Relaxed crystal structures

MgPd3Au (C2/c), relaxed in r2SCAN:
{"group": "C2/c", "cell": {"a": 4.806, "b": 14.185, "c": 4.815, "beta": 107.31}, "sites": [["Mg", "4e", 0, 0.1481, 0.25], ["Pd", "4e", 0, 0.5495, 0.25], ["Pd", "4e", 0, 0.7482, 0.25], ["Pd", "4e", 0, 0.9479, 0.25], ["Au", "4e", 0, 0.3507, 0.25]]}

Pd2Au3 (P-3m1), relaxed in r2SCAN:
{"group": "P-3m1", "cell": {"a": 2.855, "c": 11.67}, "sites": [["Au", "1a", 0, 0, 0], ["Pd", "2d", "1/3", "2/3", 0.1968], ["Au", "2d", "1/3", "2/3", 0.6057]]}

Pd3Au5 (P-6m2), relaxed in r2SCAN:
{"group": "P-6m2", "cell": {"a": 5.683, "c": 4.733}, "sites": [["Au", "1a", 0, 0, 0], ["Pd", "3j", 0.5004, 0.4996, 0], ["Au", "1f", "2/3", "1/3", 0.5], ["Au", "3k", 0.168, 0.832, 0.5]]}

Pd2Au3 (P4/mmm), relaxed in r2SCAN:
{"group": "P4/mmm", "cell": {"a": 3.261, "c": 15.57}, "sites": [["Pd", "2g", 0, 0, 0.2033], ["Pd", "2g", 0, 0, 0.4012], ["Au", "1a", 0, 0, 0], ["Au", "1d", 0.5, 0.5, 0.5], ["Au", "2h", 0.5, 0.5, 0.1051], ["Au", "2h", 0.5, 0.5, 0.3027]]}

PdAu2 (Immm), relaxed in MS2:
{"group": "Immm", "cell": {"a": 2.855, "b": 8.501, "c": 3.973}, "sites": [["Pd", "2a", 0, 0, 0], ["Au", "4g", 0, 0.3349, 0]]}
